Relaxed structures: Fm-3m NaH(100) on Ia-3 Sc2O3(100)

9 cells of NaH(100) on 1 of Sc2O3(100), with [01-1] along [001]; the film is strained by −2.5% and −2.5% in the plane and +1.0% along its normal. The learned potential PET-MAD placed the film on the substrate, for up to three pairs of terminations. DFT then relaxed up to 6 Å on each side of the interface, with the rest of the substrate held and the rest of the film rigid, and the same atoms of each slab alone.

The interface (72 H, 72 Na, 96 O and 64 Sc atoms), relaxed in r2SCAN+rVV10:
304
Lattice="9.8413 0 0 0 9.8413 0 0 0 53.76" pbc="T T F"
O 8.388 6.138 7.291
Sc 4.569 7.184 8.481
Sc 9.37 7.322 8.454
Sc 7.641 4.934 8.669
Sc 2.415 0.118 8.81
O 1.343 8.156 9.003
O 3.66 1.528 9.296
O 6.145 6.564 9.273
O 8.879 3.501 9.359
O 3.496 5.941 9.392
O 6.584 0.968 9.488
O 3.908 8.7 9.506
O 8.446 8.693 9.453
O 6.215 3.91 9.75
O 1.175 1.056 9.908
O 8.749 6.106 9.948
Sc 5.095 0.454 10.502
Sc 7.415 2.397 10.462
Sc 5.031 5.153 10.694
Sc 2.434 7.289 10.683
Sc 9.763 9.535 10.742
Sc 2.573 2.319 10.791
Sc 7.355 7.495 10.755
Sc 9.694 4.529 10.852
O 3.891 3.724 11.635
O 1.097 6.072 11.605
O 5.934 8.697 11.634
O 8.801 1.177 11.667
O 1.532 8.728 11.913
O 3.427 1.044 12.002
O 1.197 3.401 11.963
O 8.313 3.835 12.049
O 6.449 6.015 11.986
O 6.106 1.559 12.063
O 3.746 6.428 12.057
O 8.649 8.365 12.147
Sc 7.33 0.061 12.798
Sc 2.495 4.914 12.784
Sc 4.619 2.433 13.148
Sc 0.35 7.385 13.148
Sc 5.262 7.389 13.129
Sc 9.478 2.442 13.151
Sc 7.369 4.925 13.507
Sc 2.473 9.826 13.485
O 1.17 1.522 14.201
O 6.091 3.399 14.201
O 8.671 6.442 14.201
O 3.75 8.32 14.201
O 8.32 1.066 14.305
O 3.399 3.855 14.305
O 1.522 5.987 14.305
O 6.442 8.775 14.305
O 3.855 1.17 14.656
O 8.775 3.75 14.656
O 5.987 6.091 14.656
O 1.066 8.671 14.656
Sc 0 0.351 15.595
Sc 2.46 2.46 15.595
Sc 7.381 2.46 15.595
Sc 4.921 4.57 15.595
Sc 0 5.272 15.595
Sc 2.46 7.381 15.595
Sc 7.381 7.381 15.595
Sc 4.921 9.49 15.595
O 5.987 1.17 16.534
O 1.066 3.75 16.534
O 3.855 6.091 16.534
O 8.775 8.671 16.534
O 1.522 1.066 16.885
O 6.442 3.855 16.885
O 8.32 5.987 16.885
O 3.399 8.775 16.885
O 8.671 1.522 16.99
O 3.75 3.399 16.99
O 1.17 6.442 16.99
O 6.091 8.32 16.99
Sc 7.381 0 17.704
Sc 2.46 4.921 17.704
Sc 0.351 2.46 18.056
Sc 5.272 2.46 18.056
Sc 4.57 7.381 18.056
Sc 9.49 7.381 18.056
Sc 2.46 0 18.407
Sc 7.381 4.921 18.407
O 3.75 1.522 19.122
O 8.671 3.399 19.122
O 6.091 6.442 19.122
O 1.17 8.32 19.122
O 6.442 1.066 19.226
O 1.522 3.855 19.226
O 3.399 5.987 19.226
O 8.32 8.775 19.226
O 1.066 1.17 19.577
O 5.987 3.75 19.577
O 8.775 6.091 19.577
O 3.855 8.671 19.577
Sc 4.921 0.351 20.516
Sc 2.46 2.46 20.516
Sc 7.381 2.46 20.516
Sc 0 4.57 20.516
Sc 4.921 5.272 20.516
Sc 2.46 7.381 20.516
Sc 7.381 7.381 20.516
Sc 0 9.49 20.516
O 8.775 1.17 21.455
O 3.855 3.75 21.455
O 1.066 6.091 21.455
O 5.987 8.671 21.455
O 3.399 1.066 21.806
O 8.32 3.855 21.806
O 6.442 5.987 21.806
O 1.522 8.775 21.806
O 6.091 1.522 21.91
O 1.17 3.399 21.91
O 3.75 6.442 21.91
O 8.671 8.32 21.91
Sc 7.379 0.029 22.617
Sc 2.482 4.905 22.597
Sc 4.567 2.456 22.985
Sc 9.484 2.461 22.972
Sc 0.362 7.414 22.97
Sc 5.254 7.38 22.969
Sc 7.367 4.94 23.343
Sc 2.468 9.82 23.325
O 1.173 1.509 24.01
O 6.085 3.439 24.026
O 3.744 8.298 24.014
O 8.306 1.1 24.142
O 3.384 3.824 24.13
O 1.552 5.998 24.069
O 6.427 8.797 24.125
O 8.682 6.455 24.172
O 3.859 1.142 24.485
O 8.767 3.783 24.478
O 5.998 6.125 24.516
O 1.054 8.681 24.471
Sc 0.164 5.28 25.259
Sc 0.009 0.367 25.423
Sc 2.48 2.388 25.404
Sc 7.376 2.541 25.432
Sc 7.335 7.561 25.362
Sc 4.898 4.589 25.463
Sc 2.464 7.401 25.507
Sc 4.835 9.423 25.49
O 5.992 1.165 26.301
O 1.048 3.733 26.268
O 3.694 5.941 26.33
O 8.742 8.742 26.31
O 3.384 8.741 26.625
O 1.425 1.133 26.735
O 1.009 6.365 26.738
O 8.625 1.645 26.846
O 3.737 3.307 26.801
O 6.409 3.866 26.769
O 6.2 8.3 26.861
Sc 7.394 0.031 27.351
Sc 2.33 4.895 27.427
Sc 5.253 2.418 27.734
Sc 0.431 2.515 27.762
Na 4.515 7.303 27.946
Na 2.653 0.046 28.234
Na 0.14 7.92 28.159
Na 7.21 4.894 28.729
H 6.228 0.888 28.76
O 1.733 3.586 28.894
H 4.003 1.486 28.962
H 2.586 6.188 29.134
H 8.315 9.547 29.147
H 8.918 3.322 29.251
H 8.763 6.513 29.549
H 5.736 3.34 29.551
H 5.599 6.364 29.696
Na 7.077 7.898 29.76
H 1.276 0.096 29.905
Na 7.545 1.883 29.937
Na 4.063 4.767 29.921
Na 0.467 5.067 29.923
Na 2.429 1.968 30.246
Na 9.244 9.771 31.556
H 7.232 8.282 32.011
H 7.31 1.674 32.108
Na 5.605 6.589 32.139
Na 2.357 6.726 32.061
Na 5.591 0.074 32.204
H 0.798 1.818 32.246
H 3.873 1.766 32.216
Na 5.654 3.316 32.157
H 3.932 4.938 32.155
H 0.713 5.005 32.176
Na 8.861 6.644 32.222
Na 8.926 3.33 32.319
H 7.276 4.935 32.309
H 4.006 8.275 32.286
Na 2.296 9.782 32.258
H 0.697 8.166 32.38
Na 2.306 3.458 32.538
H 2.343 0.064 34.67
H 5.623 0.064 34.67
H 8.904 0.064 34.67
Na 0.702 1.704 34.67
Na 3.983 1.704 34.67
Na 7.263 1.704 34.67
H 2.343 3.344 34.67
H 5.623 3.344 34.67
H 8.904 3.344 34.67
Na 0.702 4.985 34.67
Na 3.983 4.985 34.67
Na 7.263 4.985 34.67
H 2.343 6.625 34.67
H 5.623 6.625 34.67
H 8.904 6.625 34.67
Na 0.702 8.265 34.67
Na 3.983 8.265 34.67
Na 7.263 8.265 34.67
Na 2.343 0.064 37.073
Na 5.623 0.064 37.073
Na 8.904 0.064 37.073
H 0.702 1.704 37.073
H 3.983 1.704 37.073
H 7.263 1.704 37.073
Na 2.343 3.344 37.073
Na 5.623 3.344 37.073
Na 8.904 3.344 37.073
H 0.702 4.985 37.073
H 3.983 4.985 37.073
H 7.263 4.985 37.073
Na 2.343 6.625 37.073
Na 5.623 6.625 37.073
Na 8.904 6.625 37.073
H 0.702 8.265 37.073
H 3.983 8.265 37.073
H 7.263 8.265 37.073
H 2.343 0.064 39.475
H 5.623 0.064 39.475
H 8.904 0.064 39.475
Na 0.702 1.704 39.475
Na 3.983 1.704 39.475
Na 7.263 1.704 39.475
H 2.343 3.344 39.475
H 5.623 3.344 39.475
H 8.904 3.344 39.475
Na 0.702 4.985 39.475
Na 3.983 4.985 39.475
Na 7.263 4.985 39.475
H 2.343 6.625 39.475
H 5.623 6.625 39.475
H 8.904 6.625 39.475
Na 0.702 8.265 39.475
Na 3.983 8.265 39.475
Na 7.263 8.265 39.475
Na 2.343 0.064 41.878
Na 5.623 0.064 41.878
Na 8.904 0.064 41.878
H 0.702 1.704 41.878
H 3.983 1.704 41.878
H 7.263 1.704 41.878
Na 2.343 3.344 41.878
Na 5.623 3.344 41.878
Na 8.904 3.344 41.878
H 0.702 4.985 41.878
H 3.983 4.985 41.878
H 7.263 4.985 41.878
Na 2.343 6.625 41.878
Na 5.623 6.625 41.878
Na 8.904 6.625 41.878
H 0.702 8.265 41.878
H 3.983 8.265 41.878
H 7.263 8.265 41.878
H 2.349 0.073 44.262
H 5.63 0.073 44.262
H 8.91 0.073 44.262
Na 0.711 1.71 44.27
Na 3.992 1.71 44.27
Na 7.272 1.71 44.27
H 2.349 3.353 44.262
H 5.63 3.353 44.262
H 8.91 3.353 44.262
Na 0.711 4.991 44.27
Na 3.992 4.991 44.27
Na 7.272 4.991 44.27
H 2.349 6.634 44.262
H 5.63 6.634 44.262
H 8.91 6.634 44.262
Na 0.711 8.271 44.27
Na 3.992 8.271 44.27
Na 7.272 8.271 44.27
Na 2.345 0.064 46.662
Na 5.626 0.064 46.662
Na 8.906 0.064 46.662
H 0.701 1.708 46.677
H 3.981 1.708 46.677
H 7.261 1.708 46.677
Na 2.345 3.345 46.662
Na 5.626 3.345 46.662
Na 8.906 3.345 46.662
H 0.701 4.989 46.677
H 3.981 4.989 46.677
H 7.261 4.989 46.677
Na 2.345 6.625 46.662
Na 5.626 6.625 46.662
Na 8.906 6.625 46.662
H 0.701 8.269 46.677
H 3.981 8.269 46.677
H 7.261 8.269 46.677

The strained slab of Fm-3m NaH(100) alone (72 H and 72 Na atoms), relaxed in r2SCAN+rVV10:
144
Lattice="9.8413 0 0 0 9.8413 0 0 0 30.24" pbc="T T F"
H 2.345 0.069 6.717
H 5.627 0.073 6.73
H 8.906 0.071 6.728
Na 0.709 1.708 6.738
Na 3.988 1.71 6.733
Na 7.269 1.709 6.736
H 8.901 3.35 6.728
H 2.34 3.351 6.724
H 5.623 3.352 6.723
Na 0.701 4.988 6.737
Na 3.985 4.992 6.738
Na 7.267 4.989 6.741
H 2.344 6.63 6.727
H 5.623 6.633 6.729
H 8.902 6.633 6.726
Na 0.707 8.27 6.733
Na 3.99 8.269 6.738
Na 7.266 8.273 6.745
Na 2.337 0.062 9.139
Na 5.62 0.064 9.136
Na 8.904 0.064 9.13
H 0.703 1.706 9.14
H 3.98 1.707 9.137
H 7.264 1.712 9.14
Na 2.343 3.338 9.14
Na 5.625 3.345 9.132
Na 8.903 3.346 9.135
H 0.698 4.988 9.139
H 3.98 4.987 9.14
H 7.259 4.991 9.141
Na 2.34 6.624 9.131
Na 5.62 6.624 9.134
Na 8.901 6.625 9.134
H 0.703 8.268 9.137
H 3.983 8.271 9.142
H 7.262 8.274 9.138
H 2.341 0.065 11.517
H 5.622 0.065 11.517
H 8.902 0.065 11.517
Na 0.701 1.705 11.517
Na 3.982 1.705 11.517
Na 7.262 1.705 11.517
H 2.341 3.345 11.517
H 5.622 3.345 11.517
H 8.902 3.345 11.517
Na 0.701 4.986 11.517
Na 3.982 4.986 11.517
Na 7.262 4.986 11.517
H 2.341 6.626 11.517
H 5.622 6.626 11.517
H 8.902 6.626 11.517
Na 0.701 8.266 11.517
Na 3.982 8.266 11.517
Na 7.262 8.266 11.517
Na 2.341 0.065 13.919
Na 5.622 0.065 13.919
Na 8.902 0.065 13.919
H 0.701 1.705 13.919
H 3.982 1.705 13.919
H 7.262 1.705 13.919
Na 2.341 3.345 13.919
Na 5.622 3.345 13.919
Na 8.902 3.345 13.919
H 0.701 4.986 13.919
H 3.982 4.986 13.919
H 7.262 4.986 13.919
Na 2.341 6.626 13.919
Na 5.622 6.626 13.919
Na 8.902 6.626 13.919
H 0.701 8.266 13.919
H 3.982 8.266 13.919
H 7.262 8.266 13.919
H 2.341 0.065 16.322
H 5.622 0.065 16.322
H 8.902 0.065 16.322
Na 0.701 1.705 16.322
Na 3.982 1.705 16.322
Na 7.262 1.705 16.322
H 2.341 3.345 16.322
H 5.622 3.345 16.322
H 8.902 3.345 16.322
Na 0.701 4.986 16.322
Na 3.982 4.986 16.322
Na 7.262 4.986 16.322
H 2.341 6.626 16.322
H 5.622 6.626 16.322
H 8.902 6.626 16.322
Na 0.701 8.266 16.322
Na 3.982 8.266 16.322
Na 7.262 8.266 16.322
Na 2.341 0.065 18.724
Na 5.622 0.065 18.724
Na 8.902 0.065 18.724
H 0.701 1.705 18.724
H 3.982 1.705 18.724
H 7.262 1.705 18.724
Na 2.341 3.345 18.724
Na 5.622 3.345 18.724
Na 8.902 3.345 18.724
H 0.701 4.986 18.724
H 3.982 4.986 18.724
H 7.262 4.986 18.724
Na 2.341 6.626 18.724
Na 5.622 6.626 18.724
Na 8.902 6.626 18.724
H 0.701 8.266 18.724
H 3.982 8.266 18.724
H 7.262 8.266 18.724
H 2.348 0.074 21.108
H 5.629 0.074 21.108
H 8.909 0.074 21.108
Na 0.71 1.711 21.117
Na 3.991 1.711 21.117
Na 7.271 1.711 21.117
H 2.348 3.354 21.108
H 5.629 3.354 21.108
H 8.909 3.354 21.108
Na 0.71 4.992 21.117
Na 3.991 4.992 21.117
Na 7.271 4.992 21.117
H 2.348 6.635 21.108
H 5.629 6.635 21.108
H 8.909 6.635 21.108
Na 0.71 8.272 21.117
Na 3.991 8.272 21.117
Na 7.271 8.272 21.117
Na 2.344 0.065 23.509
Na 5.624 0.065 23.509
Na 8.905 0.065 23.509
H 0.699 1.71 23.523
H 3.98 1.71 23.523
H 7.26 1.71 23.523
Na 2.344 3.345 23.509
Na 5.624 3.345 23.509
Na 8.905 3.345 23.509
H 0.699 4.99 23.523
H 3.98 4.99 23.523
H 7.26 4.99 23.523
Na 2.344 6.626 23.509
Na 5.624 6.626 23.509
Na 8.905 6.626 23.509
H 0.699 8.27 23.523
H 3.98 8.27 23.523
H 7.26 8.27 23.523

The interface (72 H, 72 Na, 96 O and 64 Sc atoms), relaxed in r2SCAN+rVV10:
304
Lattice="9.8413 0 0 0 9.8413 0 0 0 53.76" pbc="T T F"
O 6.272 3.726 6.782
O 8.486 6.121 6.781
Sc 5.436 2.523 7.941
Sc 7.379 4.925 7.898
Sc 9.33 7.316 7.945
Sc 2.461 0.001 8.351
O 3.631 1.706 8.63
O 1.294 8.139 8.628
O 6.395 1.089 8.931
O 8.736 3.509 8.936
O 6.023 6.335 8.935
O 8.369 8.752 8.932
O 1.22 0.989 9.437
O 3.703 8.853 9.438
O 6.046 3.674 9.453
O 8.712 6.167 9.453
Sc 7.507 2.391 10.104
Sc 7.256 7.45 10.105
Sc 5.036 0.363 10.209
Sc 9.727 9.479 10.21
Sc 2.496 2.328 10.303
Sc 9.573 4.614 10.324
Sc 5.191 5.227 10.325
Sc 2.428 7.515 10.304
O 3.816 3.744 11.129
O 1.106 6.099 11.129
O 8.817 1.152 11.187
O 5.946 8.691 11.188
O 1.144 3.413 11.439
O 3.778 6.429 11.439
O 3.425 1.072 11.51
O 1.496 8.77 11.51
O 6.117 1.499 11.638
O 8.262 3.804 11.591
O 6.502 6.04 11.59
O 8.647 8.345 11.638
Sc 7.38 0 12.341
Sc 2.46 4.919 12.256
Sc 9.483 2.446 12.672
Sc 4.604 2.463 12.667
Sc 0.318 7.379 12.667
Sc 5.28 7.397 12.672
Sc 2.46 0 13.041
Sc 7.38 4.921 13.073
O 1.17 1.522 13.732
O 6.091 3.399 13.732
O 8.671 6.442 13.732
O 3.75 8.32 13.732
O 8.32 1.066 13.836
O 3.399 3.855 13.836
O 1.522 5.987 13.836
O 6.442 8.775 13.836
O 3.855 1.17 14.187
O 8.775 3.75 14.187
O 5.987 6.091 14.187
O 1.066 8.671 14.187
Sc 0 0.351 15.126
Sc 2.46 2.46 15.126
Sc 7.381 2.46 15.126
Sc 4.921 4.57 15.126
Sc 0 5.272 15.126
Sc 2.46 7.381 15.126
Sc 7.381 7.381 15.126
Sc 4.921 9.49 15.126
O 5.987 1.17 16.065
O 1.066 3.75 16.065
O 3.855 6.091 16.065
O 8.775 8.671 16.065
O 1.522 1.066 16.416
O 6.442 3.855 16.416
O 8.32 5.987 16.416
O 3.399 8.775 16.416
O 8.671 1.522 16.52
O 3.75 3.399 16.52
O 1.17 6.442 16.52
O 6.091 8.32 16.52
Sc 7.381 0 17.235
Sc 2.46 4.921 17.235
Sc 0.351 2.46 17.586
Sc 5.272 2.46 17.586
Sc 4.57 7.381 17.586
Sc 9.49 7.381 17.586
Sc 2.46 0 17.938
Sc 7.381 4.921 17.938
O 3.75 1.522 18.652
O 8.671 3.399 18.652
O 6.091 6.442 18.652
O 1.17 8.32 18.652
O 6.442 1.066 18.757
O 1.522 3.855 18.757
O 3.399 5.987 18.757
O 8.32 8.775 18.757
O 1.066 1.17 19.108
O 5.987 3.75 19.108
O 8.775 6.091 19.108
O 3.855 8.671 19.108
Sc 4.921 0.351 20.047
Sc 2.46 2.46 20.047
Sc 7.381 2.46 20.047
Sc 0 4.57 20.047
Sc 4.921 5.272 20.047
Sc 2.46 7.381 20.047
Sc 7.381 7.381 20.047
Sc 0 9.49 20.047
O 8.775 1.17 20.986
O 3.855 3.75 20.986
O 1.066 6.091 20.986
O 5.987 8.671 20.986
O 3.399 1.066 21.337
O 8.32 3.855 21.337
O 6.442 5.987 21.337
O 1.522 8.775 21.337
O 6.091 1.522 21.441
O 1.17 3.399 21.441
O 3.75 6.442 21.441
O 8.671 8.32 21.441
Sc 7.382 0.001 22.123
Sc 2.459 4.923 22.097
Sc 4.562 2.438 22.505
Sc 9.524 2.461 22.514
Sc 0.357 7.407 22.512
Sc 5.245 7.386 22.519
Sc 2.457 0.002 22.855
Sc 7.39 4.938 22.913
O 8.348 1.05 23.648
O 1.194 1.513 23.577
O 3.343 3.813 23.59
O 1.57 6.027 23.583
O 3.73 8.339 23.554
O 6.068 3.43 23.688
O 8.705 6.444 23.735
O 6.423 8.798 23.655
O 3.892 1.145 23.996
O 8.74 3.746 24.028
O 6.044 6.118 24.046
O 1.016 8.703 24.001
Sc 7.404 2.305 24.849
Sc 4.699 4.627 24.809
Sc 0.242 5.225 24.835
Sc 7.371 7.583 24.895
Sc 0.064 0.373 25.024
Sc 2.572 2.389 25.044
Sc 2.357 7.449 25.046
Sc 4.842 9.467 25.013
O 1.135 3.676 25.715
O 3.782 6.152 25.678
O 6.112 1.047 25.779
O 8.631 8.857 25.84
O 3.898 3.466 26.218
O 1.103 6.333 26.237
O 1.517 1.087 26.316
O 3.41 8.732 26.272
O 8.624 1.724 26.392
O 6.123 8.2 26.424
Sc 7.35 0.081 26.942
Sc 2.506 4.902 26.993
Sc 0.523 2.458 27.337
Sc 4.453 7.346 27.336
Na 2.513 9.823 28.153
O 1.692 3.659 28.316
O 3.728 5.808 28.311
Na 4.293 3.301 28.815
H 7.153 0.46 28.923
H 4 8.371 28.931
H 0.146 1.251 29.063
H 3.6 1.258 29.821
H 6.584 4.156 29.84
Na 1.773 5.608 29.88
H 6.715 7.502 30.016
Na 8.759 9.008 29.978
Na 8.152 2.589 30.107
Na 8.318 5.814 30.079
H 0.225 7.305 30.099
Na 5.302 9.494 30.072
Na 4.984 5.817 30.216
Na 1.779 2.708 30.334
H 9.714 4.12 30.409
H 3.393 4.277 30.648
H 8.361 9.276 32.335
Na 3.448 1.063 32.411
H 5.103 9.239 32.419
H 8.287 2.529 32.525
Na 6.629 4.239 32.524
Na 0.229 7.518 32.465
Na 6.733 7.561 32.492
H 1.716 2.58 32.65
Na 0.115 4.299 32.614
H 8.289 5.915 32.592
H 5.064 6.012 32.592
Na 0.178 0.97 32.737
Na 3.434 4.265 32.713
H 1.799 5.942 32.698
Na 3.381 7.607 32.678
H 1.801 9.235 32.683
Na 6.669 1.023 32.787
H 5.099 2.597 32.8
H 0.141 1.006 35.044
H 3.422 1.006 35.044
H 6.702 1.006 35.044
Na 1.782 2.646 35.044
Na 5.062 2.646 35.044
Na 8.342 2.646 35.044
H 0.141 4.286 35.044
H 3.422 4.286 35.044
H 6.702 4.286 35.044
Na 1.782 5.927 35.044
Na 5.062 5.927 35.044
Na 8.342 5.927 35.044
H 0.141 7.567 35.044
H 3.422 7.567 35.044
H 6.702 7.567 35.044
Na 1.782 9.207 35.044
Na 5.062 9.207 35.044
Na 8.342 9.207 35.044
Na 0.141 1.006 37.446
Na 3.422 1.006 37.446
Na 6.702 1.006 37.446
H 1.782 2.646 37.446
H 5.062 2.646 37.446
H 8.342 2.646 37.446
Na 0.141 4.286 37.446
Na 3.422 4.286 37.446
Na 6.702 4.286 37.446
H 1.782 5.927 37.446
H 5.062 5.927 37.446
H 8.342 5.927 37.446
Na 0.141 7.567 37.446
Na 3.422 7.567 37.446
Na 6.702 7.567 37.446
H 1.782 9.207 37.446
H 5.062 9.207 37.446
H 8.342 9.207 37.446
H 0.141 1.006 39.849
H 3.422 1.006 39.849
H 6.702 1.006 39.849
Na 1.782 2.646 39.849
Na 5.062 2.646 39.849
Na 8.342 2.646 39.849
H 0.141 4.286 39.849
H 3.422 4.286 39.849
H 6.702 4.286 39.849
Na 1.782 5.927 39.849
Na 5.062 5.927 39.849
Na 8.342 5.927 39.849
H 0.141 7.567 39.849
H 3.422 7.567 39.849
H 6.702 7.567 39.849
Na 1.782 9.207 39.849
Na 5.062 9.207 39.849
Na 8.342 9.207 39.849
Na 0.141 1.006 42.251
Na 3.422 1.006 42.251
Na 6.702 1.006 42.251
H 1.782 2.646 42.251
H 5.062 2.646 42.251
H 8.342 2.646 42.251
Na 0.141 4.286 42.251
Na 3.422 4.286 42.251
Na 6.702 4.286 42.251
H 1.782 5.927 42.251
H 5.062 5.927 42.251
H 8.342 5.927 42.251
Na 0.141 7.567 42.251
Na 3.422 7.567 42.251
Na 6.702 7.567 42.251
H 1.782 9.207 42.251
H 5.062 9.207 42.251
H 8.342 9.207 42.251
H 0.148 1.015 44.636
H 3.429 1.015 44.636
H 6.709 1.015 44.636
Na 1.791 2.652 44.644
Na 5.071 2.652 44.644
Na 8.352 2.652 44.644
H 0.148 4.295 44.636
H 3.429 4.295 44.636
H 6.709 4.295 44.636
Na 1.791 5.933 44.644
Na 5.071 5.933 44.644
Na 8.352 5.933 44.644
H 0.148 7.576 44.636
H 3.429 7.576 44.636
H 6.709 7.576 44.636
Na 1.791 9.213 44.644
Na 5.071 9.213 44.644
Na 8.352 9.213 44.644
Na 0.144 1.006 47.036
Na 3.424 1.006 47.036
Na 6.705 1.006 47.036
Na 0.144 4.287 47.036
Na 3.424 4.287 47.036
Na 6.705 4.287 47.036
Na 0.144 7.567 47.036
Na 3.424 7.567 47.036
Na 6.705 7.567 47.036
H 1.78 2.651 47.051
H 5.06 2.651 47.051
H 8.341 2.651 47.051
H 1.78 5.931 47.051
H 5.06 5.931 47.051
H 8.341 5.931 47.051
H 1.78 9.211 47.051
H 5.06 9.211 47.051
H 8.341 9.211 47.051
